Relaxed surfaces of GdTa7O19 (P-6c2)

Miller indices refer to the conventional cell with roughly a = 6.3 Å, c = 20.1 Å. A slab's termination, or an adsorbate's site, needn't be the most stable one. Unless it was free, the lattice is the bulk crystal's, which may come from another functional.

A (10-10) slab (4 Gd, 76 O and 28 Ta atoms, net moment 28 μB), relaxed in r2SCAN with the first 38 atoms held:
108
Lattice="6.2188 0 0 0 19.9334 0 0 0 25.0591" pbc="T T F"
O 3.875 3.058 10.423
O 3.875 6.908 10.423
O 2.343 13.025 10.423
O 2.343 16.875 10.423
O 5.637 1.122 11.493
O 5.637 8.844 11.493
O 0.581 11.089 11.493
O 0.581 18.811 11.493
O 1.578 3.058 11.749
Ta 5.347 3.107 11.747
O 1.578 6.908 11.749
Ta 5.347 6.86 11.747
O 4.641 13.025 11.749
Ta 0.872 13.074 11.747
Ta 0.872 16.826 11.747
O 4.641 16.875 11.749
O 5.591 4.983 11.983
O 0.627 14.95 11.983
O 3.875 3.058 13.076
O 3.875 6.908 13.076
O 2.344 13.025 13.076
O 2.344 16.875 13.076
Gd 0 0 13.545
O 0 2.621 13.545
O 0 7.346 13.545
Gd 0 9.967 13.545
O 0 12.587 13.545
O 0 17.313 13.545
Ta 1.993 3.107 13.689
Ta 1.993 6.86 13.689
Ta 4.226 13.074 13.689
Ta 4.226 16.826 13.689
O 1.666 4.983 13.782
O 4.553 14.95 13.782
O 2.067 1.122 14.067
O 2.067 8.844 14.067
O 4.152 11.089 14.067
O 4.152 18.811 14.067
O 5.848 2.888 6.828
O 5.848 7.079 6.828
O 0.371 12.855 6.828
O 0.371 17.045 6.828
O 2.977 2.508 8.125
O 2.977 7.459 8.125
O 3.242 12.474 8.125
O 3.242 17.426 8.125
Ta 4.922 3.104 8.27
O 4.595 4.983 8.272
Ta 4.922 6.863 8.27
Ta 1.297 13.071 8.27
O 1.623 14.95 8.272
Ta 1.297 16.829 8.27
Gd 3.109 0 8.479
Gd 3.109 9.967 8.479
O 5.147 1.051 8.731
O 5.147 8.916 8.731
O 1.072 11.017 8.731
O 1.072 18.883 8.731
O 2.048 4.983 9.433
O 4.171 14.95 9.433
Ta 2.049 3.098 9.773
O 0.034 3.258 9.802
O 0.034 6.708 9.802
Ta 2.049 6.868 9.773
Ta 4.17 13.065 9.773
O 6.185 13.225 9.802
O 6.185 16.675 9.802
Ta 4.17 16.835 9.773
Ta 0 0 9.925
O 1.676 1.106 9.853
O 1.676 8.861 9.853
Ta 0 9.967 9.925
O 4.543 11.072 9.853
O 4.543 18.828 9.853
O 5.29 4.983 14.92
O 0.929 14.95 14.92
O 4.725 1.162 15.168
O 4.725 8.805 15.168
O 1.494 11.129 15.168
O 1.494 18.772 15.168
Ta 5.237 3.112 15.278
O 3.177 3.54 15.274
O 3.177 6.426 15.274
Ta 5.237 6.854 15.278
Ta 0.981 13.079 15.278
O 3.042 13.507 15.274
O 3.042 16.393 15.274
Ta 0.981 16.821 15.278
Ta 3.109 0 15.445
Ta 3.109 9.967 15.445
O 0.818 3.108 15.948
O 0.818 6.859 15.948
O 5.401 13.075 15.948
O 5.401 16.825 15.948
O 2.534 1.261 16.867
O 2.534 8.706 16.867
O 3.685 11.227 16.867
O 3.685 18.673 16.867
Ta 2.623 3.181 16.997
Ta 2.623 6.786 16.997
Ta 3.596 13.147 16.997
Ta 3.596 16.753 16.997
O 4.503 3.146 17.183
O 4.503 6.821 17.183
O 1.715 13.112 17.183
O 1.715 16.788 17.183
O 2.263 4.983 17.744
O 3.956 14.95 17.744

A (10-12) slab (6 Gd, 114 O and 42 Ta atoms, net moment 42 μB), relaxed in r2SCAN with the first 74 atoms held:
162
Lattice="6.2188 0 0 0 22.6574 0 0 0 30.1547" pbc="T T F"
O 5.637 3.636 11.896
O 3.691 14.964 11.896
O 1.444 10.48 12.074
O 1.666 21.808 12.074
O 3.875 1.18 12.368
Ta 4.231 8.156 12.428
O 5.453 12.509 12.368
Ta 5.098 19.484 12.428
O 0 8.281 12.657
O 3.109 19.61 12.657
Ta 1.993 0.846 12.884
O 2.343 7.822 12.942
Ta 1.117 12.175 12.884
O 0.766 19.151 12.942
O 0 1.342 12.988
O 0.581 5.61 12.963
O 4.148 9.963 13.03
O 3.109 12.671 12.988
O 2.528 16.939 12.963
O 5.181 21.292 13.03
Ta 0.872 7.236 14.13
O 4.641 7.192 14.109
O 4.688 18.521 14.109
Ta 2.238 18.565 14.13
Ta 5.098 0.128 14.212
O 2.067 2.412 14.16
Gd 0 3.648 14.234
O 0 11.197 14.232
Ta 4.231 11.457 14.212
O 1.042 13.741 14.16
Gd 3.109 14.977 14.234
O 3.109 22.525 14.232
O 2.343 11.209 14.773
O 0.766 22.538 14.773
O 4.733 1.934 15.046
O 4.595 13.262 15.046
O 4.152 4.387 15.227
O 0.627 8.774 15.23
O 5.176 15.716 15.227
O 2.482 20.103 15.23
O 2.344 6.561 15.276
O 0.765 17.89 15.276
O 0 5.953 15.48
O 3.109 17.282 15.48
Ta 3.109 2.794 15.814
Ta 4.226 6.313 15.838
Ta 0 14.123 15.814
Ta 5.102 17.642 15.838
Ta 0.872 10.537 15.914
O 4.641 10.579 15.939
Ta 2.238 21.866 15.914
O 4.688 21.908 15.939
O 1.486 3.908 16.113
O 1.624 15.237 16.113
O 2.528 1.075 16.634
O 0.581 12.404 16.634
O 4.553 7.919 16.812
O 4.775 19.248 16.812
O 2.344 9.949 17.106
O 0.765 21.277 17.106
Ta 1.121 5.595 17.166
Ta 1.988 16.924 17.166
O 3.109 5.721 17.395
O 0 17.049 17.395
Ta 4.226 9.614 17.622
Ta 5.102 20.943 17.622
O 3.691 3.05 17.701
O 5.453 5.262 17.68
O 0 10.111 17.727
O 5.637 14.379 17.701
O 3.875 16.591 17.68
O 3.109 21.439 17.727
O 1.038 7.403 17.768
O 2.071 18.731 17.768
O 2.946 10.433 7.51
O 0.163 21.761 7.51
O 5.744 10.074 7.806
O 3.584 21.402 7.806
Ta 1.239 10.896 8.047
Ta 1.87 22.225 8.047
O 2.126 1.427 8.094
O 0.983 12.756 8.094
O 3.794 7.992 8.339
O 5.534 19.32 8.339
Ta 4.259 9.642 8.995
Ta 5.069 20.971 8.995
O 6.217 2.477 9.414
O 5.131 5.154 9.448
O 3.111 13.805 9.414
O 4.197 16.483 9.448
Ta 1.891 2.634 9.626
Ta 1.218 13.963 9.626
Gd 3.254 6.357 9.709
O 1.467 10.179 9.658
Gd 6.075 17.686 9.709
O 1.642 21.508 9.658
O 1.72 4.512 9.983
O 1.39 15.841 9.983
O 5.34 0.006 10.137
O 3.735 2.439 10.126
O 3.988 11.334 10.137
O 5.593 13.767 10.126
O 5.572 9.04 10.365
O 3.756 20.369 10.365
O 1.09 6.923 10.548
O 2.019 18.252 10.548
O 3.131 8.598 10.726
O 6.197 19.927 10.726
Ta 6.17 5.274 10.944
Ta 3.159 16.602 10.944
Ta 5.3 1.71 10.985
Ta 4.028 13.039 10.985
O 1.475 1.705 11.19
Ta 1.153 8.829 11.154
O 1.634 13.034 11.19
Ta 1.957 20.158 11.154
O 4.621 6.463 11.499
O 4.707 17.791 11.499
O 5.215 0.001 18.751
O 4.113 11.329 18.751
Ta 3.955 4.653 18.905
O 1.587 4.754 18.911
Ta 1.175 8.966 18.851
Ta 5.373 15.982 18.905
O 1.522 16.082 18.911
Ta 1.934 20.294 18.851
O 3.138 8.719 19.115
O 6.19 20.048 19.115
Gd 3.128 1.178 19.186
Gd 6.2 12.507 19.186
O 5.521 8.762 19.634
O 3.807 20.091 19.634
O 1.464 10.713 19.787
O 1.645 22.042 19.787
O 5.525 3.895 19.852
O 3.803 15.224 19.852
O 3.969 6.266 20.097
O 5.359 17.595 20.097
O 3.013 3.341 20.194
O 1.326 7.442 20.226
O 0.097 14.67 20.194
O 1.783 18.771 20.226
Ta 1.078 3.71 20.426
Ta 2.031 15.038 20.426
Ta 6.004 0.137 20.455
O 0.966 1.774 20.525
Ta 3.324 11.466 20.455
O 2.143 13.103 20.525
Ta 4.184 8.042 20.853
Ta 5.144 19.371 20.853
O 4.498 1.023 20.974
O 4.83 12.351 20.974
O 3.616 9.852 21.414
O 5.713 21.181 21.414
O 1.102 4.955 21.878
Ta 1.156 6.872 21.887
O 2.007 16.284 21.878
Ta 1.953 18.201 21.887
O 5.656 7.67 22.123
O 3.672 18.998 22.123
O 2.8 7.506 22.417
O 0.31 18.835 22.417

A (10-11) slab (4 Gd, 76 O and 28 Ta atoms, net moment 28 μB), relaxed in r2SCAN with the first 43 atoms held:
108
Lattice="6.2188 0 0 3.1094 20.6481 0 0 0 26.2978" pbc="T T F"
O 3.109 10.747 11.166
O 6.219 4.538 11.348
Ta 1.988 4.786 11.268
O 7.261 9.164 11.279
Ta 7.335 11.179 11.432
O 8.747 19.457 11.394
O 1.624 6.735 11.666
O 5.453 15.009 11.832
O 3.875 4.674 11.871
O 7.663 12.966 12.011
O 1.578 0.611 12.146
Ta 5.347 0.659 12.157
Ta 6.219 7.749 12.215
O 4.595 8.902 12.251
Ta 7.335 14.802 12.411
O 3.109 15.309 12.398
O 5.591 2.409 12.875
Ta 4.231 10.785 12.889
Ta 5.347 4.282 13.136
O 6.219 10.96 13.083
O 4.148 12.683 13.06
Gd 3.109 17.839 13.082
O 1.578 4.328 13.15
O 7.261 16.619 13.293
O 3.875 0.265 13.427
O 5.637 6.264 13.409
O 2.343 10.579 13.466
O 3.109 20.369 13.766
O 6.219 14.159 13.947
Ta 4.231 14.408 13.868
O 5.176 18.786 13.879
Ta 1.993 0.152 14.032
O 6.8 8.431 13.994
O 4.595 16.356 14.265
O 3.875 3.982 14.431
O 2.343 14.296 14.47
O 1.666 1.94 14.611
O 4.641 10.233 14.746
Ta 7.09 10.281 14.756
Ta 6.219 17.37 14.815
O 7.842 18.523 14.851
Ta 1.993 3.775 15.01
O 6.219 4.282 14.998
O 5.783 1.578 7.335
O 2.889 11.776 7.607
O 7.141 14.187 7.569
O 5.684 11.515 7.993
Ta 7.388 12.374 7.958
O 4.138 18.288 8
Gd 6.061 19.353 8.182
O 2.94 1.011 8.549
O 5.914 5.711 8.562
O 3.069 15.473 8.609
O 7.518 17.601 8.672
Ta 4.908 1.496 8.829
Ta 7.412 15.715 8.798
O 8.131 20.044 8.854
O 3.768 9.592 9
Ta 4.173 11.352 9.235
O 4.613 3.314 9.291
O 5.554 15.629 9.327
Ta 3.154 18.702 9.514
O 7.649 12.138 9.71
Ta 4.901 5.125 9.844
O 2.99 5.721 9.774
O 4.752 19.838 9.883
O 3.934 13.297 9.965
Ta 2.029 1.181 10.322
O 6.248 1.303 10.314
Ta 3.999 15.151 10.321
O 2.015 3.075 10.403
Gd 3.168 8.123 10.578
O 7.818 15.216 10.562
O 5.528 11.19 10.704
O 3.534 17.192 10.695
O 5.143 6.977 10.817
O 3.849 1.018 10.981
O 6.893 12.011 15.585
Ta 8.344 20.412 15.551
O 3.177 0.158 15.664
O 5.296 1.649 15.716
Ta 7.091 13.98 15.71
O 2.127 5.636 15.821
Gd 6.232 6.951 15.858
O 2.387 9.69 15.881
O 4.8 13.822 15.866
O 6.725 15.831 15.939
O 3.936 20.23 16.185
O 6.082 9.223 16.348
O 3.191 2.976 16.436
Ta 4.167 9.647 16.496
Ta 5.256 3.397 16.551
O 5.635 18.213 16.579
O 4.743 5.258 16.902
O 4.032 7.77 17.085
O 0.87 3.254 17.178
O 2.099 13.737 17.197
Ta 5.737 19.977 17.226
Ta 3.882 13.12 17.394
O 7.622 19.911 17.382
Ta 2.881 6.182 17.453
O 4.122 11.204 17.568
O 1.351 7.11 17.732
Ta 2.656 2.81 18.202
O 2.276 0.919 18.431
O 4.529 2.795 18.372
O 2.617 4.712 18.698
O 4.622 13.846 18.767

A (10-14) slab (6 Gd, 114 O and 42 Ta atoms, net moment 42 μB), relaxed in r2SCAN with the first 60 atoms held:
162
Lattice="6.2188 0 0 0 29.3499 0 0 0 26.2157" pbc="T T F"
O 0.766 3.03 11.21
O 5.453 17.705 11.21
O 0.581 9.037 11.348
O 5.637 23.712 11.348
O 2.067 5.624 11.448
O 4.152 20.299 11.448
Ta 4.231 11.618 11.663
Ta 1.988 26.293 11.663
Gd 0 6.769 11.917
O 0 11.663 11.92
Gd 0 21.444 11.917
O 0 26.338 11.92
O 2.343 11.137 12.042
O 3.875 25.812 12.042
Ta 2.238 2.025 12.073
O 4.688 2.057 12.111
O 4.733 4.884 12.132
O 1.444 13.932 12.078
O 1.531 16.732 12.111
Ta 3.981 16.7 12.073
O 1.486 19.559 12.132
O 4.775 28.607 12.078
O 4.148 13.135 12.816
O 2.071 27.81 12.816
O 4.641 10.164 12.942
O 1.578 24.839 12.942
O 0.765 1.083 13.012
Ta 0.872 10.199 12.977
O 5.453 15.758 13.012
Ta 5.347 24.874 12.977
Ta 3.109 5.451 13.136
O 4.152 7.148 13.095
Ta 3.109 20.126 13.136
O 2.067 21.823 13.095
Ta 5.102 0.6 13.392
O 2.528 3.559 13.358
Ta 1.117 15.275 13.392
O 3.691 18.234 13.358
O 3.109 1.036 13.651
O 3.109 15.711 13.651
O 1.486 6.409 13.779
O 0 8.549 13.841
O 2.344 9.19 13.843
O 4.733 21.084 13.779
O 0 23.224 13.841
O 3.875 23.865 13.843
Ta 4.226 8.773 14.296
Ta 1.993 23.448 14.296
O 0 13.914 14.353
Ta 4.231 14.167 14.417
O 0 28.589 14.353
Ta 1.988 28.842 14.417
O 0.627 11.299 14.515
O 5.591 25.974 14.515
O 2.343 13.752 14.868
O 3.875 28.427 14.868
O 3.691 5.084 15.005
O 2.528 19.759 15.005
O 5.176 1.671 15.106
O 1.042 16.346 15.106
O 5.571 6.308 7.1
O 0.648 20.983 7.1
O 3.424 0.412 7.775
O 3.921 12.609 7.786
O 2.795 15.087 7.775
O 2.298 27.284 7.786
O 5.177 9.564 7.879
O 1.042 24.239 7.879
O 0.587 0.18 7.958
O 5.632 14.855 7.958
Ta 5.101 0.893 8.398
O 1.53 3.216 8.371
Ta 1.117 15.567 8.398
O 4.689 17.891 8.371
Gd 3.262 10.539 8.468
Gd 2.956 25.214 8.468
O 1.717 8.84 8.577
O 4.502 23.515 8.577
Ta 4.931 6.148 8.686
Ta 1.288 20.823 8.686
O 3.134 5.509 8.776
O 3.085 20.184 8.776
Ta 4.146 13.998 8.907
Ta 2.073 28.673 8.907
O 5.09 2.631 9.115
O 1.129 17.306 9.115
Ta 0.129 9.418 9.3
Ta 6.09 24.093 9.3
O 1.02 11.194 9.385
O 5.198 25.868 9.385
Ta 1.861 4.354 9.636
Ta 4.357 19.029 9.636
O 6.097 5.02 9.802
O 5.365 7.606 9.789
O 1.272 14.499 9.792
O 0.122 19.695 9.802
O 0.854 22.281 9.789
O 4.947 29.174 9.792
O 5.456 13.138 10.146
O 0.763 27.813 10.146
O 4.577 10.398 10.224
O 3.051 12.675 10.207
O 1.642 25.073 10.224
O 3.167 27.35 10.207
O 2.36 0.794 10.685
O 3.153 3.344 10.669
Ta 1.096 12.684 10.661
O 3.859 15.469 10.685
O 3.066 18.019 10.669
Ta 5.123 27.359 10.661
Ta 5.13 3.399 10.889
Ta 1.089 18.074 10.889
Ta 0.983 7.587 15.282
Ta 5.236 22.262 15.282
Gd 3.053 2.67 15.696
O 5.301 7.336 15.709
O 2.965 7.544 15.702
Gd 3.166 17.345 15.696
O 0.918 22.011 15.709
O 3.253 22.219 15.702
O 1.567 0.964 15.763
O 4.401 9.958 15.802
Ta 0.82 12.794 15.777
O 4.69 12.81 15.81
O 4.652 15.639 15.763
O 1.818 24.633 15.802
O 1.529 27.485 15.81
Ta 5.399 27.469 15.777
O 0.942 5.64 15.898
O 5.277 20.315 15.898
Ta 3.829 6.039 16.72
O 1.064 8.93 16.708
O 2.343 11.924 16.742
Ta 2.389 20.714 16.72
O 5.155 23.605 16.708
O 3.875 26.599 16.742
Ta 5.953 1.457 16.801
Ta 0.266 16.132 16.801
Ta 4.248 11.316 16.981
O 0.464 14.236 17.049
Ta 1.97 25.991 16.981
O 5.755 28.911 17.049
O 2.955 4.322 17.201
O 3.264 18.997 17.201
O 0.729 3.083 17.345
O 5.49 17.758 17.345
O 6.161 11.532 17.393
O 0.058 26.207 17.393
O 4.347 1.953 17.469
O 1.872 16.628 17.469
Ta 1.055 5.037 17.576
Ta 5.164 19.712 17.576
O 5.402 5.625 17.807
O 0.817 20.3 17.807
O 2.319 6.436 18.017
Ta 1.428 10.273 17.97
O 3.9 21.111 18.017
Ta 4.791 24.948 17.97
O 3.365 10.41 18.39
O 2.854 25.085 18.39
O 0.748 9.829 19.487
O 5.47 24.504 19.487
